Relaxed structures from a DFT study of the aqueous equilibrium [Cu(OH)2(H2O)3] ⇌ [Cu(OH)3(H2O)2]⁻ + H⁺

They can include metastable forms and fragments. Learned potentials proposed many of the starting structures.

A dissolved species (1 Cu, 6 H and 4 O atoms, doublet), relaxed in B3LYP-D4 in a continuum of water:
11
pbc="F F F"
Cu 0.002 0 0
O 0.152 -0.266 -1.858
O -0.15 0.269 1.858
O -0.361 2.001 -0.425
O 0.363 -2 0.426
H 0.337 -1.192 -2.066
H -0.342 1.194 2.064
H -0.673 2.1 -1.341
H -1.041 2.415 0.133
H 1.041 -2.417 -0.132
H 0.673 -2.103 1.341

A dissolved species (1 Cu, 4 H and 3 O atoms, doublet), relaxed in B3LYP-D4 in a continuum of water:
8
pbc="F F F"
Cu -0.319 0.634 0.377
O 0.227 2.097 -0.578
O -1.255 -0.251 1.683
O 0.617 -0.918 -0.52
H 1.189 2.207 -0.592
H -1.35 -1.2 1.517
H 0.156 -1.768 -0.409
H 0.734 -0.8 -1.478

A dissolved species (1 Cu, 6 H and 4 O atoms, doublet), relaxed in B3LYP-D4 in a continuum of water:
11
pbc="F F F"
Cu -0.05 0.036 0.119
O 1.492 1.4 0.4
O -1.155 1.306 -0.724
O 1.056 -1.234 0.962
O -1.629 -1.299 -0.083
H 1.638 2.007 -0.345
H -0.715 2.165 -0.799
H 0.614 -2.091 1.044
H -1.367 -2.209 -0.302
H 2.333 0.931 0.529
H -2.216 -1.012 -0.802

A dissolved species (1 Cu, 8 H and 5 O atoms, doublet), relaxed in B3LYP-D4 in a continuum of water:
14
pbc="F F F"
Cu 0.075 -0.439 0.124
O 1.615 -0.436 -1.344
O -1.203 -1.122 -1.104
O -0.549 1.841 -0.171
O 1.424 -0.053 1.401
O -1.378 -0.771 1.643
H -0.896 1.986 -1.065
H 2.33 0.163 -1.071
H -0.891 -1.026 -2.015
H -2.089 -1.324 1.278
H 1.024 0.158 2.256
H 0.241 2.403 -0.122
H -1.029 -1.267 2.402
H 1.326 -0.112 -2.213

A dissolved species (1 Cu, 8 H and 5 O atoms, doublet), relaxed in B3LYP-D4 in a continuum of water:
14
pbc="F F F"
Cu 0.083 -0.43 0.13
O 1.618 -0.448 -1.343
O -1.212 -1.087 -1.095
O -0.532 1.852 -0.152
O 1.443 -0.066 1.404
O -1.365 -0.765 1.653
H -0.964 1.96 -1.014
H 2.321 0.181 -1.11
H -0.911 -0.981 -2.008
H -2.083 -1.307 1.286
H 1.05 0.125 2.267
H 0.253 2.42 -0.199
H -1.018 -1.273 2.405
H 1.317 -0.181 -2.226

A dissolved species with 12 outer waters (1 Cu, 32 H and 17 O atoms, doublet), relaxed in B3LYP-D4 in a continuum of water:
50
pbc="F F F"
Cu -1.143 -0.125 -0.034
O 0.588 -0.26 -1.192
O -2.168 -0.942 -1.465
O -1.98 1.961 -0.577
O -0.094 0.546 1.446
O -2.57 -0.724 1.382
H -2.169 1.9 -1.535
H 1.36 0.34 -0.992
H -1.64 -1.61 -1.941
H -3.299 -1.204 0.92
H -0.704 0.729 2.175
H -1.331 2.697 -0.473
H -2.142 -1.383 1.992
H 0.425 -0.175 -2.164
O -4.292 -1.949 -0.358
H -5.059 -1.409 -0.603
H -3.52 -1.588 -0.905
O 1.56 2.543 1.299
H 0.908 1.773 1.391
H 2.091 2.545 2.129
O -1.244 -2.508 2.951
H -0.305 -2.239 2.783
H -1.374 -2.395 3.904
O 3.024 2.243 3.631
H 3.89 2.678 3.636
H 3.222 1.274 3.566
O 3.441 -0.467 3.434
H 2.668 -0.897 2.981
H 4.208 -0.679 2.881
O 2.72 1.306 -0.762
H 3.462 0.768 -0.445
H 2.411 1.821 0.033
O 0.031 -0.064 -3.86
H -0.828 0.429 -3.822
H 0.607 0.417 -4.472
O 1.544 -2.697 -0.275
H 1.229 -1.872 -0.713
H 2.44 -2.836 -0.618
O -2.373 0.98 -3.185
H -3.183 0.934 -3.713
H -2.39 0.181 -2.552
O 1.244 -1.557 2.254
H 0.764 -0.724 1.942
H 1.453 -2.034 1.418
O -0.181 4.033 -0.166
H 0.519 3.615 0.394
H 0.271 4.287 -0.984
O -0.59 -2.704 -3.227
H -0.32 -1.849 -3.627
H -1.181 -3.108 -3.879

A dissolved species with 12 outer waters (1 Cu, 32 H and 17 O atoms, doublet), relaxed in B3LYP-D4 in a continuum of water:
50
pbc="F F F"
Cu -0.506 -0.532 0.77
O 0.444 -0.53 -1.049
O -2.206 -0.824 -0.123
O -0.961 1.862 0.879
O 1.23 -0.302 1.605
O -1.306 -1.137 2.561
H -1.461 1.994 0.044
H 1.25 0.049 -1.154
H -2.104 -1.477 -0.84
H -2.291 -1.177 2.489
H 1.146 -0.386 2.566
H -0.053 2.213 0.754
H -1.093 -0.52 3.314
H -0.141 -0.305 -1.818
O -3.928 -1.194 1.784
H -3.367 -1.115 0.946
H -4.307 -2.085 1.763
O 0.922 -3.187 -1.384
H 0.831 -2.205 -1.32
H 1.49 -3.337 -2.154
O -1.008 0.161 -3.245
H -1.618 0.757 -2.752
H -0.259 0.724 -3.558
O -2.538 1.446 -1.356
H -3.469 1.706 -1.415
H -2.519 0.546 -0.884
O 1.799 2.149 0.91
H 1.658 1.214 1.275
H 2.312 2.634 1.573
O 2.803 -2.262 0.715
H 2.204 -1.538 1.07
H 2.24 -2.755 0.088
O 4.491 -0.765 -0.804
H 4.803 -1.303 -1.547
H 3.912 -1.37 -0.267
O 1.292 1.553 -3.858
H 1.216 2.51 -3.985
H 1.793 1.443 -3.016
O -1.963 2.649 3.271
H -1.63 2.443 2.36
H -1.661 3.551 3.456
O 2.565 1.06 -1.452
H 2.444 1.597 -0.632
H 3.324 0.45 -1.272
O -1.726 -2.548 -2.532
H -0.888 -2.925 -2.2
H -1.462 -1.692 -2.924
O -0.755 0.586 4.556
H 0.196 0.762 4.626
H -1.144 1.41 4.165

A dissolved species with 12 outer waters (1 Cu, 30 H and 16 O atoms, doublet), relaxed in B3LYP-D4 in a continuum of water:
47
pbc="F F F"
Cu 0.405 -0.185 0.443
O 1.067 -0.15 -1.36
O -0.099 -0.012 2.318
O -0.647 1.552 0.006
O 1.649 -1.769 0.932
H 1.721 -0.848 -1.509
H 0.614 0.501 2.75
H -1.209 1.469 -0.805
H -1.295 1.687 0.741
H 1.706 -2.407 0.168
H 1.185 -2.256 1.648
O -2.254 1.389 2.188
H -1.425 0.833 2.396
H -2.324 2.069 2.873
O -3.631 -0.157 0.288
H -2.918 -0.841 0.289
H -3.345 0.452 1.002
O 3.34 3.479 -0.83
H 4.119 2.947 -0.61
H 2.843 2.944 -1.505
O -2.563 1.076 -1.881
H -3.091 0.663 -1.146
H -3.109 1.791 -2.24
O -0.881 -3.113 -2.06
H -0.948 -2.264 -2.584
H -1.427 -3.77 -2.517
O 1.728 -3.354 -1.239
H 1.975 -4.281 -1.104
H 0.802 -3.374 -1.583
O -0.265 -2.552 2.788
H -0.234 -1.541 2.8
H -0.299 -2.847 3.71
O 1.342 3.312 1.067
H 0.665 2.791 0.589
H 2.093 3.39 0.431
O -0.809 -0.682 -3.157
H -1.549 -0.116 -2.85
H -0.078 -0.461 -2.506
O 1.855 2.039 -2.581
H 1.046 2.532 -2.783
H 1.545 1.212 -2.095
O 2.001 1.74 3.211
H 1.824 2.32 2.427
H 2.86 1.332 3.029
O -1.438 -1.807 0.278
H -1.249 -2.339 1.073
H -1.297 -2.397 -0.498

A dissolved species with 12 outer waters (1 Cu, 30 H and 16 O atoms, doublet), relaxed in B3LYP-D4 in a continuum of water:
47
pbc="F F F"
Cu 0.802 -0.1 -0.112
O 0.733 -0.445 -1.995
O 1.081 0.445 1.709
O -0.9 0.962 -0.214
O 2.098 -1.667 0.109
H 1.466 -1.023 -2.247
H 1.151 1.418 1.731
H -1.359 1.101 -1.078
H -1.062 1.766 0.355
H 1.58 -2.513 0.032
H 2.488 -1.652 1.019
O 0.475 1.848 -3.197
H 0.898 1.85 -4.068
H 0.662 0.938 -2.795
O -2.375 1.716 3.494
H -2.031 1.973 4.363
H -1.94 0.848 3.291
O -1.615 -1.633 -2.215
H -0.705 -1.21 -2.187
H -1.82 -1.765 -1.263
O 1.39 3.301 1.307
H 1.958 3.968 1.719
H 1.512 3.404 0.329
O -2.18 1.152 -2.641
H -2.152 0.172 -2.667
H -1.34 1.438 -3.062
O -1.765 -2.27 0.552
H -0.976 -2.845 0.463
H -1.555 -1.662 1.296
O 2.99 -1.072 2.614
H 2.271 -0.398 2.396
H 2.635 -1.602 3.343
O -1.344 3.09 1.33
H -1.68 2.68 2.163
H -0.393 3.29 1.487
O -1.098 -0.578 2.725
H -0.238 -0.16 2.389
H -0.842 -1.14 3.471
O 0.507 -3.826 -0.107
H 0.206 -4.03 -1.032
H 0.768 -4.673 0.286
O -0.46 -4.081 -2.633
H -1.122 -4.78 -2.745
H -0.978 -3.237 -2.575
O 1.657 3.574 -1.407
H 1.218 2.964 -2.052
H 1.383 4.463 -1.677

A dissolved species with 12 outer waters (1 Cu, 34 H and 18 O atoms, doublet), relaxed in B3LYP-D4 in a continuum of water:
53
pbc="F F F"
Cu -0.042 -0.186 1.482
O 1.954 -1.172 -1.381
O -1.375 -0.223 0.077
O 0.114 1.901 1.299
O 1.395 -0.15 2.775
O -1.714 -0.264 3.159
H -0.569 2.207 0.652
H 2.393 -0.955 -0.526
H -1.084 -0.779 -0.662
H -2.525 -0.5 2.668
H 1.409 0.698 3.24
H 0.988 2.126 0.878
H -1.789 0.687 3.395
H 1.826 -0.292 -1.808
O 0.275 -2.227 1.377
H -0.497 -2.757 1.061
H 0.508 -2.547 2.28
O -1.817 2.211 -0.589
H -2.717 2.485 -0.359
H -1.756 1.212 -0.385
O -3.4 -1.43 1.15
H -2.673 -0.913 0.665
H -4.237 -1.175 0.735
O -0.937 1.792 -3.175
H -1.279 0.879 -3.33
H -1.323 2.047 -2.304
O -0.403 -2.456 -1.946
H -0.839 -2.9 -1.191
H 0.445 -2.071 -1.615
O -1.266 2.434 3.674
H -1.924 3.121 3.492
H -0.69 2.417 2.879
O 1.214 -2.473 3.952
H 0.512 -2.467 4.619
H 1.315 -1.514 3.662
O 3.301 -0.202 0.897
H 3.209 0.711 0.556
H 2.652 -0.216 1.656
O 2.403 2.316 -0.056
H 2.798 3.198 -0.12
H 2.141 2.059 -0.981
O 1.644 1.362 -2.452
H 0.713 1.544 -2.749
H 2.225 1.533 -3.228
O 3.309 1.831 -4.624
H 3.586 1 -5.043
H 4.141 2.25 -4.35
O -1.85 -3.51 0.282
H -2.099 -4.411 0.536
H -2.579 -2.917 0.591
O -1.897 -0.783 -3.489
H -1.831 -1.13 -4.392
H -1.357 -1.403 -2.935

A dissolved species with 12 outer waters (1 Cu, 34 H and 18 O atoms, doublet), relaxed in B3LYP-D4 in a continuum of water:
53
pbc="F F F"
Cu 0.012 0.159 0.045
O 1.479 0.777 -1.296
O -1.245 -0.151 -1.39
O -0.839 3.766 0.274
O 1.151 0.729 1.511
O -1.568 -0.069 1.372
H -1.135 3.258 -0.52
H 2.135 1.366 -0.852
H -0.816 -0.478 -2.201
H -2.266 -0.613 0.949
H 0.606 1.306 2.083
H 0.075 4.069 0.067
H -1.309 -0.553 2.207
H 1.163 1.232 -2.118
O 0.715 -2.161 0.175
H -0.067 -2.754 0.256
H 1.161 -2.169 1.049
O 1.781 4.598 -0.146
H 2.287 3.775 0.065
H 1.977 4.781 -1.078
O -0.869 -1.415 3.591
H -1.265 -2.31 3.465
H 0.093 -1.537 3.419
O 2.947 2.214 0.451
H 3.847 2 0.734
H 2.302 1.633 0.995
O 1.729 -1.51 2.667
H 1.594 -0.58 2.279
H 2.601 -1.521 3.088
O -2.025 -3.875 3.073
H -1.527 -4.622 3.437
H -1.87 -3.913 2.097
O -1.576 -3.703 0.371
H -1.654 -4.479 -0.204
H -2.231 -3.038 0.029
O 0.121 -0.997 -3.85
H 0.859 -1.43 -3.351
H -0.115 -1.6 -4.57
O -3.066 -1.619 -0.377
H -3.94 -1.519 -0.781
H -2.404 -1.057 -0.919
O -1.702 2.398 -1.98
H -1.612 1.428 -1.742
H -1.008 2.5 -2.658
O 0.544 1.706 -3.671
H 0.384 0.771 -3.943
H 1.206 2.051 -4.289
O 2.133 -1.793 -2.156
H 1.661 -2.146 -1.367
H 2.167 -0.838 -1.935
O -0.548 2.683 2.773
H -1.36 2.208 3.005
H -0.718 3.042 1.865

A dissolved species (1 Cu, 3 H and 3 O atoms, charge -1, doublet), relaxed in B3LYP-D4 in a continuum of water:
7
pbc="F F F"
Cu 0.293 0.156 -0.297
O 0.378 1.735 -1.288
O 1.214 -1.365 0.274
O -1.469 -0.121 0.379
H 0.419 2.517 -0.718
H 0.653 -1.963 0.788
H -1.488 -0.96 0.862

A dissolved species (1 Cu, 3 H and 3 O atoms, charge -1, doublet), relaxed in B3LYP-D4 in a continuum of water:
7
pbc="F F F"
Cu -0.399 0.237 0.045
O 0.401 1.888 0.357
O 0.958 -0.993 -0.513
O -1.934 -0.827 -0.047
H 0.942 1.873 1.16
H 1.792 -0.5 -0.527
H -1.761 -1.678 -0.474

A dissolved species (1 Cu, 5 H and 4 O atoms, charge -1, doublet), relaxed in B3LYP-D4 in a continuum of water:
10
pbc="F F F"
Cu 0.057 -0.119 0.178
O 0.579 0.639 -1.752
O -0.261 -0.837 1.955
O 0.754 -1.782 -0.488
O -0.633 1.646 0.476
H 0.497 -0.044 -2.438
H -0.018 1.356 -2.02
H -0.67 -0.149 2.5
H 0.683 -2.438 0.218
H -0.987 1.728 1.372

A dissolved species (1 Cu, 3 H and 3 O atoms, charge -1, doublet), relaxed in B3LYP-D4 in a continuum of water:
7
pbc="F F F"
Cu -0.248 0.002 0.38
O 1.08 -0.662 -0.819
O 0.187 -0.472 2.131
O -1.489 0.807 -0.76
H 0.832 -0.409 -1.721
H 0.912 0.064 2.483
H -1.274 0.67 -1.694

A dissolved species (1 Cu, 5 H and 4 O atoms, charge -1, doublet), relaxed in B3LYP-D4 in a continuum of water:
10
pbc="F F F"
Cu 0.104 -0.039 -0.329
O 0.889 -1.665 0.332
O -0.782 1.601 -0.793
O 1.08 -0.129 -2.007
O -1.035 0.135 1.47
H -0.483 1.872 -1.673
H 1.607 -0.94 -1.967
H 0.488 -1.896 1.182
H -0.513 0.008 2.279
H -1.356 1.052 1.508

A dissolved species with 12 outer waters (1 Cu, 29 H and 16 O atoms, charge -1, doublet), relaxed in B3LYP-D4 in a continuum of water:
46
pbc="F F F"
Cu -0.37 -0.094 0.524
O -1.845 0.15 -0.888
O 0.665 -0.536 2.113
O 0.201 -1.711 -0.385
O -0.695 1.714 1.137
H -1.857 -0.605 -1.519
H -1.768 0.985 -1.431
H 0.868 0.28 2.594
H 0.648 -2.31 0.237
H -1.62 1.966 1.006
O -3.121 -4.442 -1.459
H -2.538 -3.689 -1.723
H -2.531 -5.057 -0.998
O -1.608 2.414 -2.327
H -1.148 2.106 -3.144
H -0.902 2.875 -1.822
O -1.161 -1.896 3.47
H -0.471 -1.333 2.998
H -1.223 -1.53 4.364
O 0.54 3.165 -0.708
H 0.096 2.605 -0.001
H 0.951 3.9 -0.203
O 2.274 -0.892 -1.817
H 1.477 -1.215 -1.293
H 2.296 -1.446 -2.611
O 1.963 1.73 -2.59
H 1.506 2.218 -1.863
H 2.077 0.804 -2.264
O -0.026 1.521 -4.429
H -0.162 0.577 -4.599
H 0.75 1.561 -3.807
O 1.964 -2.858 1.801
H 1.596 -1.953 1.987
H 1.38 -3.457 2.312
O 1.649 4.951 1.166
H 1.141 5.763 1.314
H 1.336 4.322 1.865
O -1.55 -2.29 -2.162
H -1.123 -2.349 -3.029
H -0.797 -2.197 -1.483
O 0.795 2.989 2.883
H 0.162 2.494 2.277
H 0.271 3.238 3.658
O 0.027 -4.345 3.271
H -0.448 -3.489 3.433
H 0.331 -4.633 4.145

A dissolved species with 12 outer waters (1 Cu, 29 H and 16 O atoms, charge -1, doublet), relaxed in B3LYP-D4 in a continuum of water:
46
pbc="F F F"
Cu -0.142 0.244 0.758
O 0.095 0.657 -1.286
O 0.193 -0.124 2.666
O 0.379 -1.589 0.307
O -0.416 2.164 1.017
H 0.057 -0.201 -1.764
H -0.637 1.19 -1.683
H -0.12 0.593 3.236
H 0.24 -2.178 1.062
H -0.498 2.357 1.962
O -0.17 -2.003 -2.19
H -0.01 -2.006 -1.194
H 0.72 -2.161 -2.573
O -2.532 3.201 -0.109
H -1.71 2.822 0.35
H -2.397 4.16 -0.131
O 3.434 1.331 -0.96
H 3.219 1.414 -1.901
H 2.858 2.003 -0.51
O 2.578 -2.333 -2.787
H 2.796 -1.969 -1.891
H 2.931 -1.682 -3.412
O -2.058 1.928 -2.407
H -2.311 2.49 -1.622
H -1.906 2.537 -3.144
O 2.882 -0.445 2.613
H 3.032 -0.777 1.708
H 1.896 -0.305 2.658
O 2.952 -1.307 -0.244
H 3.069 -0.357 -0.481
H 1.977 -1.414 -0.022
O 1.913 3.179 0.334
H 1.732 3.942 -0.234
H 1.005 2.813 0.585
O -2.95 -2.574 1.945
H -2.115 -2.601 2.483
H -3.664 -2.462 2.59
O -2.719 -0.801 -2.301
H -1.848 -1.24 -2.406
H -2.539 0.148 -2.474
O -0.56 -2.539 3.203
H -0.275 -1.57 3.086
H -0.494 -2.728 4.15
O -2.538 -0.243 0.485
H -2.641 -0.491 -0.46
H -2.709 -1.073 0.987

A dissolved species with 12 outer waters (1 Cu, 29 H and 16 O atoms, charge -1, doublet), relaxed in B3LYP-D4 in a continuum of water:
46
pbc="F F F"
Cu 0.122 -1.113 0.148
O 0.293 -0.964 -1.921
O -0.237 -1.515 2.011
O 1.479 -2.5 0.025
O -1.009 0.448 0.068
H 0.406 -1.872 -2.289
H -0.534 -0.579 -2.295
H -0.729 -0.783 2.427
H 1.602 -2.917 0.892
H -1.394 0.638 0.943
O -2.033 0.46 -2.338
H -1.8 0.505 -1.36
H -1.677 1.303 -2.702
O 0.973 -3.608 -2.287
H 1.186 -3.354 -1.337
H 0.22 -4.216 -2.228
O 0.579 2.406 -0.702
H 1.437 1.984 -0.951
H -0.01 1.655 -0.374
O -0.048 2.858 3.622
H 0.275 3.337 2.815
H -0.466 3.54 4.17
O -4.719 0.192 -2.778
H -5.147 0.938 -2.333
H -3.753 0.316 -2.6
O 3.647 -1.11 -0.496
H 4.165 -1.624 -1.133
H 2.83 -1.672 -0.302
O 2.989 1.329 -1.497
H 3.212 0.424 -1.155
H 2.933 1.223 -2.458
O -1.714 0.844 2.84
H -2.582 0.954 3.254
H -1.162 1.602 3.161
O 0.905 4.09 1.38
H 0.415 4.896 1.156
H 0.785 3.487 0.597
O 1.688 -2.954 3.06
H 0.935 -2.363 2.754
H 1.254 -3.709 3.483
O -0.773 2.866 -3.034
H -0.15 2.761 -3.769
H -0.221 2.765 -2.216
O -1.78 -3.687 1.82
H -1.211 -2.865 1.898
H -1.182 -4.418 2.031

A dissolved species with 12 outer waters (1 Cu, 29 H and 16 O atoms, charge -1, doublet), relaxed in B3LYP-D4 in a continuum of water:
46
pbc="F F F"
Cu -0.423 0.592 0.403
O 0.097 0.992 -1.542
O -0.358 0.288 2.339
O -0.147 -1.292 0.094
O -1.014 2.432 0.572
H -0.031 0.309 -2.258
H -0.364 1.806 -1.852
H -0.38 1.163 2.755
H -0.095 -1.702 0.969
H -1.728 2.488 1.236
O 1.202 3.669 1.224
H 0.317 3.221 1.023
H 1.174 3.875 2.17
O 3.039 1.716 0.726
H 2.405 2.457 0.916
H 3.919 2.098 0.86
O 2.245 -1.756 -0.954
H 1.35 -1.531 -0.558
H 2.736 -2.133 -0.192
O -1.333 -3.123 -1.402
H -0.929 -2.413 -0.817
H -0.602 -3.344 -2.012
O 3.266 -2.572 1.539
H 4.218 -2.545 1.713
H 2.906 -1.738 1.946
O -3.289 2.398 2.397
H -3.127 2.846 3.241
H -3.222 1.434 2.608
O -2.892 -0.312 2.77
H -1.901 -0.173 2.647
H -2.998 -0.637 3.676
O -1.297 3.361 -1.832
H -1.314 3.09 -0.857
H -2.198 3.212 -2.156
O 1.077 -3.061 -2.979
H 1.645 -2.689 -2.25
H 1.674 -3.533 -3.578
O -2.856 -1.531 -2.977
H -3.313 -2.066 -3.643
H -2.394 -2.187 -2.388
O -0.271 -0.692 -3.599
H -1.217 -0.949 -3.503
H 0.225 -1.533 -3.469
O 2.281 -0.25 2.55
H 1.292 -0.122 2.51
H 2.623 0.435 1.93

A dissolved species with 12 outer waters (1 Cu, 31 H and 17 O atoms, charge -1, doublet), relaxed in B3LYP-D4 in a continuum of water:
49
pbc="F F F"
Cu 0.206 0.185 0.054
O 0.244 1.709 -1.377
O 0.543 -1.009 1.586
O 1.826 -0.507 -0.82
O -1.279 1.131 0.937
H 0.337 1.372 -2.308
H -0.643 2.132 -1.366
H -0.209 -0.95 2.194
H 2.092 -1.288 -0.314
H -0.874 1.88 1.422
O -1.399 -1.278 -1.118
H -2.072 -1.601 -0.472
H -0.913 -2.086 -1.407
O -2.456 2.307 -1.04
H -2.106 1.862 -0.191
H -2.822 3.163 -0.776
O -2.462 0.319 -3.049
H -2.584 1.116 -2.491
H -2.129 -0.345 -2.395
O 0.127 -3.477 -1.843
H 0.725 -2.912 -2.38
H 0.531 -3.509 -0.941
O -2.383 -0.455 2.635
H -1.979 0.231 1.993
H -3.031 0.025 3.17
O 0.968 -3.463 0.779
H 1.895 -3.649 0.988
H 0.801 -2.522 1.115
O 1.779 2.272 3.978
H 1.353 1.918 4.773
H 2.132 1.474 3.493
O 2.714 0.182 2.566
H 1.891 -0.288 2.233
H 3.095 0.593 1.758
O -3.228 -2.174 0.737
H -4.135 -1.955 0.478
H -3.015 -1.556 1.487
O 1.555 -1.493 -3.185
H 1.717 -1.076 -2.266
H 2.43 -1.624 -3.581
O 0.159 0.764 -3.927
H -0.793 0.566 -3.762
H 0.632 -0.092 -3.793
O 3.594 1.234 0.085
H 2.926 0.604 -0.33
H 3.223 2.119 -0.05
O -0.057 3.354 2.255
H 0.466 3.818 1.584
H 0.613 2.982 2.883

A dissolved species with 12 outer waters (1 Cu, 31 H and 17 O atoms, charge -1, doublet), relaxed in B3LYP-D4 in a continuum of water:
49
pbc="F F F"
Cu -0.509 0.88 0.226
O -0.357 1.325 -1.813
O -0.222 0.701 2.162
O 0.722 -0.598 -0.095
O -1.684 2.441 0.428
H -0.162 0.581 -2.439
H -1.145 1.816 -2.137
H -0.754 1.373 2.612
H 1.024 -0.94 0.758
H -1.201 3.163 0.854
O -2.479 -0.585 -0.095
H -3.132 -0.184 -0.712
H -2.047 -1.303 -0.599
O 4.734 -1.653 -0.366
H 4.876 -2.574 -0.631
H 4.236 -1.707 0.493
O 3.355 -1.721 1.981
H 2.559 -2.298 1.902
H 2.998 -0.823 2.192
O -0.685 -2.318 -1.407
H -0.083 -1.728 -0.834
H -0.474 -3.234 -1.174
O 2.717 -0.318 -1.772
H 3.481 -0.804 -1.389
H 1.986 -0.42 -1.084
O -3.791 1.783 1.916
H -4.27 2.608 2.076
H -2.995 2.051 1.367
O 0.448 -0.749 -3.405
H 0.026 -1.455 -2.865
H 1.358 -0.698 -3.041
O 2.275 2.425 -1.856
H 2.623 1.505 -1.827
H 1.309 2.269 -1.849
O -2.649 2.806 -1.92
H -2.305 2.813 -0.958
H -2.77 3.727 -2.193
O 2.376 0.796 2.565
H 2.525 1.007 3.498
H 1.373 0.798 2.45
O 1.073 -3.311 1.771
H 0.347 -2.753 2.157
H 0.84 -3.404 0.835
O -0.867 -1.742 2.854
H -0.644 -0.783 2.621
H -0.828 -1.787 3.821
O -4.291 0.651 -1.824
H -5.107 0.861 -1.345
H -3.813 1.513 -1.908

A dissolved species with 12 outer waters (1 Cu, 31 H and 17 O atoms, charge -1, doublet), relaxed in B3LYP-D4 in a continuum of water:
49
pbc="F F F"
Cu 0.214 0.338 0.371
O 0.065 0.618 -1.706
O 0.761 0.115 2.261
O 1.193 -1.296 -0.058
O -0.604 2.086 0.665
H 0.219 -0.262 -2.126
H -0.851 0.878 -2.008
H 0.348 0.809 2.797
H 1.373 -1.791 0.753
H 0.051 2.783 0.515
O -2.002 -0.8 0.513
H -2.138 -1.281 -0.333
H -1.701 -1.449 1.186
O -2.459 1.011 -2.518
H -2.636 0.058 -2.374
H -2.807 1.486 -1.719
O 3.261 1.179 1.582
H 3.458 0.711 0.75
H 2.383 0.818 1.857
O -2.277 -1.786 -2.069
H -1.349 -1.974 -2.34
H -2.794 -2.565 -2.322
O 2.514 -1.66 3.326
H 1.954 -2.397 3.61
H 1.875 -0.994 2.959
O 3.036 -1.655 -3.441
H 3.288 -1.197 -2.601
H 3.602 -2.44 -3.48
O -3.825 0.774 1.872
H -3.16 1.261 2.41
H -3.271 0.133 1.367
O -0.82 -2.044 2.668
H -1.338 -1.913 3.476
H -0.225 -1.244 2.607
O 3.437 -0.273 -1.057
H 2.606 -0.676 -0.66
H 3.138 0.582 -1.438
O 0.447 -2.049 -2.413
H 0.747 -1.942 -1.456
H 1.282 -2.023 -2.93
O -3.039 2.475 -0.309
H -3.539 1.974 0.368
H -2.093 2.391 0.016
O -1.645 2.076 3.073
H -1.213 2.155 2.163
H -1.77 2.986 3.379
O 2.338 2.106 -2.094
H 1.455 1.669 -2.053
H 2.51 2.237 -3.038

A dissolved species with 12 outer waters (1 Cu, 31 H and 17 O atoms, charge -1, doublet), relaxed in B3LYP-D4 in a continuum of water:
49
pbc="F F F"
Cu 1.213 -0.097 0.127
O 1.367 1.033 -1.6
O 1.831 -0.643 1.899
O 1.916 -1.658 -0.773
O -0.112 1.129 0.803
H 0.995 0.637 -2.44
H 0.93 1.903 -1.473
H 1.835 0.157 2.453
H 2.481 -2.156 -0.16
H 0.006 1.262 1.757
O -0.463 -2.899 -1.167
H -0.966 -2.235 -1.687
H 0.427 -2.478 -1.009
O -1.882 -0.889 -2.508
H -2.721 -1.083 -2.952
H -2.101 -0.256 -1.768
O 2.272 -2.116 -3.324
H 2.217 -1.939 -2.331
H 3.151 -1.808 -3.591
O 1.355 1.975 3.237
H 1.381 2.834 2.751
H 1.199 2.21 4.163
O -2.403 0.752 -0.435
H -2.987 0.192 0.131
H -1.555 0.859 0.094
O -1.824 -2.868 1.22
H -1.324 -2.884 0.365
H -1.153 -2.614 1.901
O 0.422 -0.135 -3.805
H -0.435 -0.453 -3.439
H 1.041 -0.904 -3.746
O 0.068 -2.18 3.092
H -0.329 -1.633 3.786
H 0.737 -1.575 2.633
O 0.145 3.328 -0.517
H -0.763 3.534 -0.827
H 0.012 2.502 0.06
O 1.409 4.32 1.722
H 0.91 4.104 0.896
H 0.915 5.045 2.133
O 3.743 -2.421 1.596
H 3.058 -1.715 1.794
H 3.468 -3.188 2.119
O -3.78 -1.002 1.181
H -4.558 -1.415 0.779
H -3.082 -1.714 1.19
O -2.615 3.377 -1.213
H -2.796 3.384 -2.165
H -2.655 2.423 -0.953
